Relaxed structures from a DFT study of interstitial H next to interstitial O in InGaZnO4 (P2/m)

They can include metastable forms and reference structures, such as a clean host or a free molecule. Learned potentials proposed many of the starting structures, and made any amorphous part.

A periodic cell (Ga24HIn24O97Zn24, net moment 1 μB), relaxed in HSE06:
170
Lattice="-6.6269 -7.6318 8.5523 -6.6422 7.5823 -8.6074 -3.3892 -9.5682 -8.6349" pbc="T T T"
O -10.005 -1.982 -14.951
Ga -8.394 -2.947 -14.741
O -13.342 -5.793 -12.803
O -6.714 -5.744 -12.813
O -8.38 -2.922 -12.793
O -10.03 -0.088 -12.792
O -10.017 -5.78 -12.665
O -11.663 -2.924 -12.662
O -8.278 2.809 -12.695
In -11.687 -4.836 -11.672
In -8.366 -4.816 -11.684
In -10.014 -1.976 -11.664
In -6.692 -1.954 -11.675
In -8.345 0.889 -11.683
O -11.725 -6.747 -10.678
O -6.726 -3.863 -10.666
O -8.362 -1.02 -10.676
O -8.332 -6.7 -10.584
O -10.019 -3.881 -10.534
Zn -11.702 -6.759 -8.713
Zn -5.085 -6.714 -8.707
Zn -6.703 -3.866 -8.68
Zn -8.342 -1.002 -8.69
Ga -8.367 -6.746 -8.639
Ga -10.03 -3.878 -8.602
Ga -5.039 -1.003 -8.562
Ga -6.692 1.856 -8.588
O -13.469 -7.773 -8.46
O -9.932 -7.711 -8.543
O -6.773 -7.729 -8.426
O -8.422 -4.868 -8.381
O -10.065 -1.985 -8.412
O -6.73 3.734 -8.411
O -4.995 -4.783 -8.279
O -6.644 -1.929 -8.281
O -8.286 0.931 -8.305
O -11.633 -4.798 -8.237
O -11.379 -7.296 -6.764
O -13.4 -9.723 -6.478
O -6.734 -9.624 -6.45
O -15.198 -6.86 -6.55
O -8.39 -6.794 -6.466
O -11.682 -0.957 -6.473
O -3.399 -3.88 -6.431
O -10.039 -3.844 -6.446
O -13.314 -3.548 -6.435
O -5.059 -1.006 -6.441
O -6.703 1.843 -6.446
O -8.345 4.682 -6.424
O -9.869 -9.655 -6.346
O -5.021 -6.685 -6.334
O -6.631 -3.828 -6.337
O -8.258 -0.946 -6.331
O -9.893 1.895 -6.322
O -4.957 4.753 -6.31
Zn -13.442 -7.822 -6.23
Ga -5.009 -4.797 -6.151
Ga -11.734 -4.545 -6.184
Ga -8.282 -10.594 -6.117
Zn -11.651 -10.542 -6.095
Zn -6.685 -7.695 -6.052
Ga -3.46 -7.697 -6.116
Zn -8.354 -4.833 -6.075
Zn -9.983 -1.898 -6.077
Ga -6.658 -1.944 -6.147
Zn -3.34 -1.936 -6.063
Ga -8.293 0.925 -6.114
Zn -5.052 -10.551 -6.04
Ga -9.825 -7.836 -5.992
O -12.963 -5.924 -6.001
Zn -5.003 0.929 -6.032
Zn -6.655 3.763 -6.011
H -13.016 -6.033 -5.047
O -8.331 -10.536 -4.172
O -11.611 -4.757 -4.202
O -5.01 -4.8 -4.211
O -6.659 -1.945 -4.211
O -8.302 0.933 -4.176
O -9.994 -13.359 -4.096
O -11.629 -10.508 -4.101
O -13.267 -7.672 -4.11
O -10.004 -7.676 -4.147
O -6.676 -7.657 -4.064
O -8.309 -4.804 -4.09
O -9.961 -1.916 -4.094
O -3.307 -1.902 -4.083
O -11.607 0.944 -4.073
O -4.979 0.952 -4.056
In -11.677 -12.432 -3.117
In -8.348 -12.434 -3.059
In -5.015 -6.691 -3.086
In -13.295 -3.839 -3.093
In -9.975 -3.835 -3.093
In -6.658 -3.84 -3.1
In -3.33 -3.833 -3.116
In -11.629 -0.978 -3.079
In -8.308 -0.987 -3.097
In -4.988 -0.981 -3.085
In -9.966 1.872 -3.057
In -3.329 1.906 -3.072
In -9.998 -9.601 -3.034
In -6.681 -9.56 -3.027
In -11.646 -6.722 -3
In -8.318 -6.693 -3.04
In -1.685 -0.942 -3.043
In -6.64 1.877 -2.999
O -11.725 -14.337 -2.136
O -8.375 -8.612 -2.074
O -10.003 -5.753 -2.073
O -3.359 -5.739 -2.097
O -11.655 -2.898 -2.09
O -5.003 -2.906 -2.104
O -6.662 -0.076 -2.087
O -8.37 -14.328 -1.971
O -6.704 -11.483 -2.044
O -11.656 -8.637 -1.953
O -4.99 -8.575 -1.969
O -13.306 -5.763 -1.988
O -6.654 -5.73 -1.964
O -8.31 -2.892 -1.972
O -1.685 -2.869 -1.954
O -9.956 -0.047 -1.968
O -3.332 -0.005 -1.953
O -10.01 -11.491 -1.948
Zn -6.701 -11.392 -0.054
Zn -8.349 -8.561 -0.09
Zn -9.993 -5.728 -0.086
Zn -3.331 -5.723 -0.111
Zn -11.645 -2.906 -0.11
Zn -4.974 -2.896 -0.12
Zn -6.616 -0.077 -0.092
Ga -8.439 -14.372 -0.015
Ga -10.008 -11.495 0
Ga -5.017 -8.558 -0.03
Ga -6.665 -5.723 -0.018
Ga -8.316 -2.89 -0.025
Ga -1.695 -2.883 -0.009
Ga -9.986 -0.074 -0.039
Ga -3.34 -0.035 -0.011
O -11.702 -6.745 0.145
O -10.052 -15.3 0.169
O -8.396 -12.472 0.192
O -10.046 -9.602 0.18
O -6.625 -9.425 0.18
O -5.049 -6.678 0.169
O -6.701 -3.846 0.174
O -8.356 -1.013 0.188
O -1.742 -1.014 0.192
O -8.276 -6.617 0.272
O -9.924 -3.791 0.287
O -3.28 -3.805 0.305
O -11.592 -0.976 0.276
O -4.909 -0.981 0.288
O -6.692 -5.735 2.14
O -8.334 -2.909 2.146
O -8.294 -8.479 2.226
O -9.93 -5.684 2.237
O -4.895 -2.875 2.289
Zn -8.259 -12.46 2.446
Ga -8.309 -6.616 2.448
Ga -9.948 -3.804 2.439
Ga -6.671 -9.35 2.488
Ga -3.288 -3.824 2.495
Zn -4.978 -6.621 2.552
Zn -6.632 -3.81 2.558
O -6.654 -9.48 4.41
O -8.302 -6.656 4.384
In -6.641 -5.71 5.547
O -6.67 -7.636 6.507
Zn -6.659 -7.653 8.488

A periodic cell (Ga24HIn24O97Zn24, charge +1), relaxed in HSE06:
170
Lattice="-6.6269 -7.6318 8.5523 -6.6422 7.5823 -8.6074 -3.3892 -9.5682 -8.6349" pbc="T T T"
O -9.949 -1.938 -14.953
Ga -8.344 -2.914 -14.737
O -13.281 -5.829 -12.871
O -6.767 -5.823 -12.837
O -8.346 -2.924 -12.8
O -10.004 -5.783 -12.711
O -11.629 -2.906 -12.689
O -9.977 -0.079 -12.75
O -8.325 2.812 -12.635
In -11.648 -4.835 -11.7
In -8.386 -4.835 -11.69
In -9.989 -1.976 -11.665
In -6.673 -1.973 -11.65
In -8.327 0.883 -11.64
O -11.692 -6.76 -10.703
O -6.75 -3.91 -10.694
O -8.339 -1.04 -10.651
O -8.382 -6.749 -10.577
O -10.01 -3.877 -10.561
Ga -13.36 -9.608 -8.65
Zn -5.068 -6.759 -8.732
Zn -11.692 -6.729 -8.719
Zn -6.711 -3.903 -8.715
Zn -8.335 -1.025 -8.671
Zn -9.979 1.833 -8.661
Ga -6.71 -9.583 -8.606
Ga -8.369 -6.733 -8.634
Ga -10.035 -3.886 -8.618
Ga -11.649 -1.03 -8.605
Ga -5.092 -0.991 -8.642
Ga -6.684 1.856 -8.592
Ga -8.31 4.714 -8.579
O -13.407 -7.729 -8.468
O -6.77 -7.706 -8.441
O -8.428 -4.857 -8.428
O -10.048 -2.006 -8.399
O -6.704 3.73 -8.384
O -9.976 -7.664 -8.304
O -11.641 -4.794 -8.326
O -6.627 -1.972 -8.312
O -8.266 0.913 -8.291
O -5.137 -4.907 -8.068
O -13.379 -9.614 -6.495
O -6.7 -9.587 -6.521
O -15.031 -6.786 -6.457
O -8.369 -6.734 -6.483
O -10.055 -3.9 -6.458
O -4.99 -1.072 -6.521
O -11.696 -1.045 -6.456
O -8.332 4.71 -6.456
O -11.626 -6.685 -6.391
O -3.451 -3.856 -6.368
O -6.686 1.827 -6.436
O -9.901 1.877 -6.361
O -9.947 -9.526 -6.252
O -13.27 -3.841 -6.348
O -8.236 -0.975 -6.341
O -4.929 4.777 -6.325
Ga -8.306 -10.511 -6.233
Ga -9.992 -7.623 -6.23
O -4.96 -6.726 -6.202
Ga -11.657 -4.809 -6.161
O -6.658 -3.807 -6.241
Zn -11.683 -10.546 -6.143
Zn -5.018 -10.51 -6.055
Zn -13.323 -7.688 -6.077
Ga -3.347 -7.655 -6.082
Zn -9.974 -1.961 -6.076
Ga -6.631 -1.946 -6.122
Ga -8.289 0.908 -6.141
Zn -4.988 0.89 -6.063
Zn -6.633 3.774 -6.061
Zn -6.688 -7.675 -6.04
Zn -8.357 -4.809 -6.05
Ga -5.094 -4.847 -6.04
Zn -3.328 -1.916 -5.898
O -8.225 -10.485 -4.317
O -9.99 -7.545 -4.274
O -11.658 -4.812 -4.215
O -13.312 -1.949 -4.215
O -6.627 -1.915 -4.182
O -8.308 0.908 -4.201
O -9.993 -13.333 -4.101
O -11.644 -10.561 -4.13
O -13.272 -7.682 -4.092
O -6.662 -7.638 -4.053
O -8.308 -4.778 -4.059
O -5.01 -4.79 -4.134
O -9.953 -1.933 -4.092
O -11.597 0.931 -4.082
O -4.973 0.899 -4.079
O -3.307 -1.923 -3.984
In -9.955 -9.472 -3.477
In -8.247 -12.442 -3.256
In -11.771 -12.508 -3.232
In -6.662 -9.554 -3.059
In -11.652 -6.705 -3.079
In -5.004 -6.708 -3.054
In -13.297 -3.863 -3.102
In -9.988 -3.847 -3.088
In -6.664 -3.83 -3.06
In -11.626 -0.992 -3.092
In -8.309 -0.989 -3.091
In -9.944 1.856 -3.064
In -6.644 1.869 -3.087
In -3.349 1.851 -3.06
In -8.315 -6.674 -3.049
In -3.338 -3.844 -2.989
In -4.997 -0.983 -3.018
In -1.661 -0.959 -2.986
O -11.732 -14.4 -2.16
O -6.669 -11.5 -2.118
O -9.473 -11.075 -2.128
O -8.385 -8.599 -2.104
O -10.013 -5.757 -2.076
O -11.657 -2.908 -2.097
O -6.678 -0.034 -2.066
O -8.341 -14.297 -2.016
O -11.599 -8.645 -2.016
O -13.299 -5.769 -1.977
O -3.363 -5.765 -2.033
O -8.311 -2.878 -1.951
O -5.025 -2.895 -2.031
O -9.949 -0.045 -1.958
O -5.004 -8.604 -1.936
O -6.648 -5.73 -1.934
O -1.662 -2.877 -1.911
O -3.34 -0.026 -1.913
O -10.546 -11.815 -1.566
H -9.82 -9.832 -0.97
Ga -8.368 -14.352 -0.074
Zn -6.713 -11.484 -0.141
Zn -8.196 -8.535 -0.121
Zn -9.983 -5.754 -0.1
Zn -11.629 -2.892 -0.113
Zn -4.99 -2.88 -0.056
Zn -6.652 -0.017 -0.109
O -10.034 -9.698 -0.02
Ga -6.654 -5.733 0
Ga -8.32 -2.894 -0.018
O -11.703 -6.765 0.147
O -9.976 -15.236 0.245
O -8.416 -12.485 0.222
O -5.063 -6.731 0.209
O -6.71 -3.857 0.215
O -8.348 -1.011 0.219
O -1.706 -0.988 0.182
Ga -10.105 -11.695 0.281
O -6.602 -9.554 0.274
O -8.26 -6.647 0.286
O -9.919 -3.814 0.287
O -3.276 -3.796 0.314
O -11.563 -0.962 0.279
O -4.953 -0.928 0.337
O -8.283 -8.591 2.18
O -6.695 -5.766 2.164
O -9.911 -5.736 2.214
O -8.351 -2.923 2.168
O -4.903 -2.844 2.278
Ga -9.959 -3.847 2.405
Ga -3.281 -3.82 2.43
Ga -6.65 -9.549 2.458
Ga -8.295 -6.692 2.451
Zn -4.982 -6.686 2.541
Zn -6.633 -3.825 2.528
Zn -8.304 -12.45 2.563
O -8.304 -6.718 4.38
In -6.628 -5.713 5.519
O -6.642 -7.625 6.523
Zn -6.622 -7.615 8.518

A periodic cell (Ga24HIn24O97Zn24, charge +2, net moment 1 μB), relaxed in HSE06:
170
Lattice="-6.6269 -7.6318 8.5523 -6.6422 7.5823 -8.6074 -3.3892 -9.5682 -8.6349" pbc="T T T"
O -9.942 -1.922 -14.96
O -6.788 -5.824 -12.845
O -8.339 -2.932 -12.818
O -9.967 -0.071 -12.764
O -9.99 -5.776 -12.713
O -11.619 -2.913 -12.699
O -8.3 2.798 -12.612
In -11.629 -4.838 -11.707
In -8.382 -4.833 -11.675
In -9.986 -1.969 -11.682
In -6.693 -1.994 -11.708
In -8.319 0.882 -11.62
O -11.685 -6.759 -10.706
O -6.696 -3.892 -10.717
O -8.314 -1.055 -10.665
O -8.381 -6.737 -10.571
O -10.002 -3.865 -10.573
Ga -13.357 -9.589 -8.654
Zn -11.7 -6.713 -8.729
Zn -5.041 -6.693 -8.715
Zn -6.698 -3.879 -8.713
Zn -8.347 -1.03 -8.675
Zn -9.984 1.811 -8.669
Ga -6.682 -9.562 -8.628
Ga -8.353 -6.717 -8.637
Ga -10.033 -3.869 -8.626
Ga -6.678 1.851 -8.582
Ga -8.301 4.717 -8.595
O -13.417 -7.709 -8.48
O -6.742 -7.679 -8.47
O -8.417 -4.837 -8.456
O -10.074 -1.991 -8.42
Ga -5.081 -0.994 -8.362
O -6.699 3.726 -8.401
O -9.971 -7.678 -8.298
O -11.648 -4.774 -8.35
O -6.648 -1.963 -8.269
O -8.259 0.902 -8.301
O -5.061 -4.81 -8.113
O -6.674 -9.569 -6.559
O -13.371 -9.595 -6.484
O -15.02 -6.762 -6.471
O -8.355 -6.718 -6.511
O -10.053 -3.896 -6.48
O -11.732 -1.059 -6.485
O -8.328 4.719 -6.479
O -11.64 -6.66 -6.418
O -13.285 -3.822 -6.379
O -5.084 -1.028 -6.371
O -9.915 1.849 -6.388
O -6.716 1.847 -6.422
Ga -8.24 -10.558 -6.327
Ga -9.994 -7.576 -6.286
O -4.957 -6.704 -6.25
O -3.431 -3.873 -6.283
O -8.279 -0.981 -6.322
O -4.927 4.779 -6.344
Ga -14.97 -10.542 -6.211
Zn -11.687 -10.544 -6.192
O -9.888 -9.521 -6.154
Ga -11.668 -4.781 -6.185
O -6.655 -3.822 -6.245
Zn -5.002 -10.505 -6.068
Zn -13.324 -7.67 -6.08
Zn -6.675 -7.663 -6.054
Ga -3.34 -7.637 -6.1
Zn -10.011 -1.957 -6.083
Ga -6.698 -1.965 -6.069
Ga -8.301 0.9 -6.143
Zn -6.637 3.789 -6.062
Zn -8.359 -4.799 -6.047
Ga -5.077 -4.834 -6.039
Zn -5.006 0.955 -6.019
Zn -3.344 -1.895 -5.937
O -8.105 -10.596 -4.395
O -10.016 -7.498 -4.323
O -9.831 3.694 -4.281
O -11.665 -4.781 -4.237
O -13.302 -1.956 -4.198
O -6.662 -1.944 -4.152
O -8.306 0.901 -4.202
O -9.969 -13.301 -4.118
O -11.6 -10.516 -4.125
O -13.231 -7.703 -4.072
O -6.672 -7.654 -4.066
O -8.319 -4.777 -4.06
O -5.023 -4.804 -4.127
O -9.97 -1.929 -4.096
O -11.597 0.935 -4.089
O -4.96 0.923 -4.052
O -3.312 -1.92 -3.996
In -9.797 -9.508 -3.865
In -11.783 -12.51 -3.33
In -8.173 -12.51 -3.35
In -6.641 -9.563 -3.056
In -11.643 -6.651 -3.128
In -8.324 -6.674 -3.059
In -5.005 -6.709 -3.058
In -13.296 -3.854 -3.071
In -9.99 -3.836 -3.089
In -11.632 -0.991 -3.086
In -8.319 -0.993 -3.1
In -9.93 1.836 -3.067
In -6.641 1.874 -3.099
In -6.669 -3.845 -3.044
In -3.338 -3.845 -3.009
In -4.994 -0.987 -3.044
In -1.664 -0.955 -3.006
In -3.336 1.866 -3.025
O -8.507 -8.661 -2.252
O -11.699 -14.324 -2.162
O -6.701 -11.524 -2.15
O -9.455 -11.024 -2.138
O -10.022 -5.76 -2.08
O -11.647 -2.907 -2.082
O -6.676 -0.037 -2.09
O -8.332 -14.278 -2.036
O -5.01 -8.608 -1.959
O -13.274 -5.785 -1.973
O -3.364 -5.769 -2.04
O -5.026 -2.896 -2.037
O -9.942 -0.049 -1.951
O -11.57 -8.576 -1.875
O -6.669 -5.752 -1.943
O -8.321 -2.874 -1.949
O -1.669 -2.871 -1.92
O -3.337 -0.019 -1.918
H -10.642 -8.839 -1.768
O -10.474 -11.658 -1.648
Zn -8.376 -8.649 -0.211
Zn -6.64 -0.019 -0.164
Ga -8.376 -14.309 -0.078
Zn -6.73 -11.464 -0.148
Zn -9.976 -5.773 -0.093
Zn -11.621 -2.895 -0.101
Zn -4.987 -2.914 -0.077
Ga -5.057 -8.618 -0.007
Ga -6.691 -5.78 -0.005
Ga -8.316 -2.897 -0.037
O -9.966 -15.221 0.232
O -8.459 -12.434 0.174
O -10.089 -9.623 0.201
O -6.678 -9.528 0.195
O -11.699 -6.754 0.221
O -8.282 -6.73 0.241
O -5.077 -6.738 0.192
O -6.726 -3.882 0.21
O -8.329 -1.004 0.247
O -1.692 -0.985 0.167
O -9.902 -3.819 0.299
O -3.261 -3.81 0.298
O -11.55 -0.954 0.288
O -4.947 -0.928 0.323
Ga -10.069 -11.504 0.352
O -6.715 -5.783 2.142
O -9.9 -5.736 2.216
O -8.348 -2.918 2.218
O -4.89 -2.886 2.235
O -8.276 -8.579 2.263
Ga -9.961 -3.851 2.389
Ga -3.255 -3.851 2.381
Ga -6.679 -9.541 2.479
Ga -8.302 -6.708 2.464
Zn -4.998 -6.7 2.529
Zn -6.631 -3.847 2.488
Zn -8.297 -12.441 2.592
O -8.299 -6.683 4.404
In -6.623 -5.71 5.524
O -6.642 -7.618 6.521
Zn -6.614 -7.603 8.511

A periodic cell (Ga24HIn24O97Zn24, charge +1), relaxed in HSE06:
170
Lattice="-6.6269 -7.6318 8.5523 -6.6422 7.5823 -8.6074 -3.3892 -9.5682 -8.6349" pbc="T T T"
O -9.939 -1.923 -14.971
O -13.271 -5.832 -12.886
O -6.752 -5.803 -12.832
O -8.358 -2.929 -12.828
O -9.954 -0.065 -12.771
O -9.995 -5.779 -12.72
O -11.603 -2.901 -12.711
O -8.293 2.805 -12.631
In -11.639 -4.827 -11.718
In -8.384 -4.836 -11.69
In -9.988 -1.963 -11.674
In -6.719 -1.997 -11.728
In -8.314 0.892 -11.632
O -11.687 -6.75 -10.706
O -6.755 -3.892 -10.701
O -8.325 -1.039 -10.668
O -8.383 -6.733 -10.566
O -10.003 -3.868 -10.572
Ga -13.35 -9.587 -8.655
Zn -11.691 -6.711 -8.731
Zn -5.042 -6.695 -8.699
Zn -6.712 -3.878 -8.711
Zn -8.33 -1.027 -8.678
Zn -9.977 1.832 -8.674
Ga -6.687 -9.566 -8.626
Ga -8.361 -6.719 -8.628
Ga -10.031 -3.866 -8.63
Ga -6.667 1.844 -8.601
Ga -8.303 4.716 -8.605
O -13.403 -7.708 -8.464
O -6.753 -7.681 -8.461
O -8.426 -4.843 -8.432
O -10.062 -1.988 -8.427
Ga -5.043 -1.011 -8.389
O -6.701 3.722 -8.41
O -9.975 -7.669 -8.294
O -11.641 -4.777 -8.329
O -8.257 0.912 -8.312
O -6.642 -1.965 -8.223
O -5.094 -4.821 -8.099
O -6.672 -9.568 -6.562
O -13.371 -9.598 -6.481
O -15.009 -6.763 -6.47
O -8.365 -6.725 -6.488
O -10.045 -3.879 -6.475
O -11.704 -1.041 -6.478
O -8.326 4.715 -6.468
O -11.621 -6.661 -6.383
O -13.277 -3.819 -6.376
O -5.08 -1.002 -6.374
O -6.69 1.84 -6.447
O -9.9 1.877 -6.375
Ga -8.259 -10.527 -6.285
Ga -9.99 -7.607 -6.252
O -4.945 -6.704 -6.257
O -3.427 -3.888 -6.332
O -8.278 -0.96 -6.319
O -4.922 4.777 -6.341
Ga -14.969 -10.541 -6.218
Zn -11.672 -10.539 -6.155
O -9.904 -9.52 -6.168
Ga -11.659 -4.774 -6.199
O -6.656 -3.815 -6.215
Zn -5.002 -10.502 -6.077
Zn -13.313 -7.671 -6.091
Zn -6.667 -7.66 -6.064
Ga -3.332 -7.637 -6.107
Ga -5.066 -4.826 -6.061
Ga -6.689 -1.951 -6.086
Zn -9.996 -1.947 -6.074
Ga -8.291 0.916 -6.144
Zn -6.634 3.783 -6.07
Zn -8.356 -4.798 -6.048
Zn -3.329 -1.907 -5.995
Zn -4.993 0.95 -6.005
O -8.105 -10.537 -4.378
O -10.011 -7.531 -4.281
O -11.65 -4.759 -4.246
O -13.286 -1.949 -4.211
O -6.66 -1.923 -4.155
O -8.299 0.922 -4.202
O -9.986 -13.324 -4.107
O -11.622 -10.526 -4.134
O -13.215 -7.69 -4.071
O -6.632 -7.62 -4.088
O -8.316 -4.767 -4.055
O -5.008 -4.789 -4.138
O -9.958 -1.92 -4.087
O -11.593 0.938 -4.094
O -3.311 -1.914 -4.03
O -4.958 0.94 -4.043
In -9.812 -9.505 -3.657
In -11.749 -12.486 -3.225
In -8.226 -12.456 -3.243
In -11.63 -6.625 -3.179
In -6.624 -9.544 -3.075
In -8.293 -6.659 -3.062
In -4.99 -6.693 -3.067
In -13.292 -3.841 -3.094
In -9.978 -3.824 -3.075
In -6.657 -3.827 -3.052
In -11.627 -0.982 -3.092
In -8.313 -0.979 -3.089
In -4.985 -0.978 -3.053
In -9.938 1.861 -3.078
In -6.641 1.88 -3.081
In -3.333 -3.831 -3.03
In -1.662 -0.948 -3.041
In -3.328 1.878 -3.022
O -9.441 -11.037 -2.22
O -8.369 -8.587 -2.215
O -11.704 -14.352 -2.136
O -6.644 -11.491 -2.127
O -10.029 -5.768 -2.093
O -11.647 -2.901 -2.087
O -6.668 -0.03 -2.081
O -8.332 -14.297 -2.02
O -4.993 -8.589 -1.954
O -13.257 -5.784 -1.996
O -3.35 -5.752 -2.047
O -5.012 -2.882 -2.042
O -9.943 -0.032 -1.955
O -11.631 -8.903 -1.855
O -6.646 -5.727 -1.943
O -8.314 -2.867 -1.942
O -1.664 -2.863 -1.934
O -3.328 -0.021 -1.923
H -11.286 -9.813 -1.733
O -10.62 -11.528 -1.604
Zn -8.37 -8.639 -0.232
Ga -8.369 -14.312 -0.073
Zn -6.726 -11.45 -0.148
Zn -9.97 -5.776 -0.103
Zn -11.618 -2.897 -0.106
Zn -4.986 -2.893 -0.071
Zn -6.64 -0.016 -0.143
Ga -5.041 -8.605 -0.007
Ga -6.679 -5.761 -0.004
Ga -8.314 -2.893 -0.013
O -11.692 -6.78 0.131
O -9.959 -15.226 0.24
O -8.448 -12.439 0.164
O -6.659 -9.513 0.244
O -5.064 -6.723 0.196
O -6.714 -3.87 0.199
O -8.333 -0.995 0.234
O -1.69 -0.988 0.171
Ga -10.082 -11.511 0.254
O -10.041 -9.604 0.292
O -8.27 -6.711 0.259
O -9.908 -3.826 0.283
O -3.262 -3.796 0.299
O -11.546 -0.954 0.281
O -4.946 -0.917 0.328
O -6.703 -5.762 2.144
O -9.906 -5.729 2.213
O -8.344 -2.913 2.162
O -4.897 -2.859 2.233
O -8.254 -8.559 2.291
Ga -6.662 -9.528 2.448
Ga -9.949 -3.845 2.408
Ga -3.271 -3.822 2.412
Ga -8.292 -6.694 2.451
Zn -4.987 -6.682 2.526
Zn -6.627 -3.827 2.52
Zn -8.307 -12.428 2.56
O -8.3 -6.669 4.397
In -6.624 -5.704 5.519
O -6.644 -7.619 6.511
Zn -6.614 -7.603 8.501

A periodic cell (Ga24HIn24O97Zn24, charge +1), relaxed in HSE06:
170
Lattice="-6.6269 -7.6318 8.5523 -6.6422 7.5823 -8.6074 -3.3892 -9.5682 -8.6349" pbc="T T T"
O -9.977 -1.928 -14.942
Ga -8.381 -2.924 -14.742
O -13.356 -5.783 -12.822
O -6.704 -5.746 -12.815
O -8.379 -2.897 -12.795
O -10.034 -0.066 -12.779
O -10.008 -5.786 -12.669
O -11.661 -2.895 -12.686
O -8.323 2.835 -12.645
In -11.688 -4.817 -11.737
In -8.362 -4.801 -11.702
In -10.025 -1.96 -11.655
In -6.698 -1.937 -11.686
In -8.359 0.915 -11.676
O -11.739 -6.735 -10.721
O -6.729 -3.848 -10.677
O -8.362 -1.002 -10.681
O -8.284 -6.668 -10.591
O -10.04 -3.882 -10.547
O -6.727 1.886 -10.494
Zn -12.015 -6.565 -8.85
O -9.684 -7.862 -8.778
Ga -13.371 -9.608 -8.663
Ga -8.236 -6.674 -8.653
Zn -5.041 -6.686 -8.709
Zn -6.704 -3.832 -8.695
Zn -8.36 -0.998 -8.691
Ga -6.721 -9.589 -8.622
Ga -10.052 -3.874 -8.613
Ga -5.057 -0.996 -8.544
Ga -6.713 1.868 -8.543
O -13.526 -7.718 -8.376
O -6.705 -7.703 -8.403
O -8.425 -4.832 -8.4
O -10.076 -1.992 -8.422
O -6.733 3.75 -8.373
O -5.01 -4.764 -8.293
O -6.663 -1.913 -8.268
O -8.305 0.926 -8.269
O -11.682 -4.76 -8.229
O -10.69 -7.534 -7.83
O -13.388 -9.658 -6.475
O -6.75 -9.592 -6.456
O -8.451 -6.775 -6.521
O -11.706 -1.025 -6.458
O -15.132 -6.723 -6.445
O -10.052 -3.863 -6.444
O -3.445 -3.845 -6.429
O -5.078 -0.989 -6.433
O -6.707 1.845 -6.443
O -8.356 4.704 -6.409
O -9.915 -9.578 -6.344
O -5.017 -6.654 -6.31
O -13.315 -3.77 -6.326
O -6.649 -3.823 -6.336
O -8.282 -0.953 -6.311
O -9.919 1.893 -6.301
O -4.95 4.774 -6.296
Zn -13.552 -7.774 -6.158
Zn -11.654 -10.54 -6.1
Ga -8.321 -10.545 -6.138
Zn -5.046 -10.508 -6.068
Zn -6.716 -7.661 -6.063
Ga -3.43 -7.635 -6.109
Zn -8.359 -4.824 -6.064
Ga -5.036 -4.778 -6.119
Ga -11.689 -4.653 -6.11
Zn -9.994 -1.92 -6.06
Ga -6.677 -1.939 -6.135
Ga -8.31 0.924 -6.12
Ga -9.99 -7.717 -6.036
O -11.804 -6.583 -6.034
Zn -3.368 -1.912 -6.034
Zn -5.012 0.939 -6.002
Zn -6.657 3.778 -6.02
H -12.109 -6.68 -5.116
O -8.349 -10.517 -4.192
O -10.059 -7.643 -4.162
O -11.67 -4.78 -4.156
O -5.029 -4.785 -4.181
O -6.669 -1.956 -4.205
O -13.312 -1.927 -4.192
O -8.297 0.935 -4.18
O -10.001 -13.358 -4.106
O -11.647 -10.497 -4.111
O -13.255 -7.608 -4.114
O -6.694 -7.635 -4.078
O -8.335 -4.801 -4.081
O -9.982 -1.921 -4.074
O -3.322 -1.905 -4.053
O -11.622 0.921 -4.086
O -4.979 0.957 -4.034
In -11.68 -12.424 -3.119
In -8.361 -12.419 -3.092
In -10.012 -9.579 -3.073
In -6.697 -9.552 -3.072
In -5.036 -6.688 -3.072
In -13.32 -3.836 -3.072
In -9.996 -3.836 -3.07
In -6.68 -3.84 -3.074
In -3.362 -3.823 -3.051
In -11.645 -0.981 -3.062
In -8.326 -0.989 -3.108
In -4.995 -0.984 -3.081
In -9.973 1.87 -3.131
In -3.314 1.908 -3.069
In -8.339 -6.693 -3.048
In -1.692 -0.944 -3.025
In -6.629 1.88 -2.984
In -11.669 -6.701 -2.843
O -11.698 -14.338 -2.132
O -6.708 -11.482 -2.076
O -8.382 -8.615 -2.079
O -3.388 -5.745 -2.063
O -11.669 -2.894 -2.067
O -5.033 -2.895 -2.065
O -6.681 -0.099 -2.108
O -8.364 -14.323 -1.988
O -10.017 -11.471 -1.971
O -9.99 -5.74 -2.035
O -8.329 -2.889 -1.956
O -9.96 -0.005 -1.952
O -11.675 -8.646 -1.946
O -5.037 -8.59 -1.948
O -6.676 -5.739 -1.947
O -1.701 -2.852 -1.915
O -3.341 0.003 -1.925
Ga -8.463 -14.311 -0.065
Zn -6.741 -11.406 -0.099
Zn -8.358 -8.588 -0.092
Zn -3.353 -5.74 -0.084
Zn -11.65 -2.892 -0.089
Zn -4.98 -2.923 -0.084
Zn -6.613 -0.256 -0.142
Ga -10.043 -11.465 -0.027
Ga -5.045 -8.593 -0.006
Zn -9.99 -5.741 -0.039
Ga -6.682 -5.743 -0.004
Ga -8.339 -2.91 -0.012
Ga -1.696 -2.867 0.025
O -11.718 -6.74 0.112
O -8.43 -12.442 0.174
O -10.066 -9.589 0.178
O -5.071 -6.713 0.202
O -6.719 -3.864 0.187
O -8.377 -1.025 0.195
O -1.727 -0.991 0.228
O -10.012 -15.258 0.269
O -6.652 -9.494 0.29
O -8.281 -6.659 0.299
O -9.943 -3.803 0.308
O -3.279 -3.813 0.333
O -11.579 -0.953 0.293
O -4.892 -1.001 0.322
O -8.342 -2.903 2.142
O -9.929 -5.704 2.242
O -6.705 -5.749 2.153
O -8.288 -8.54 2.252
O -4.919 -2.847 2.29
Ga -9.949 -3.811 2.445
Zn -8.371 -12.378 2.536
Ga -6.68 -9.481 2.479
Ga -8.307 -6.664 2.45
Zn -5 -6.668 2.532
Zn -6.641 -3.817 2.547
Ga -3.309 -3.81 2.475
O -8.309 -6.677 4.389
In -6.645 -5.712 5.511
O -6.675 -7.619 6.528
Zn -6.647 -7.624 8.509
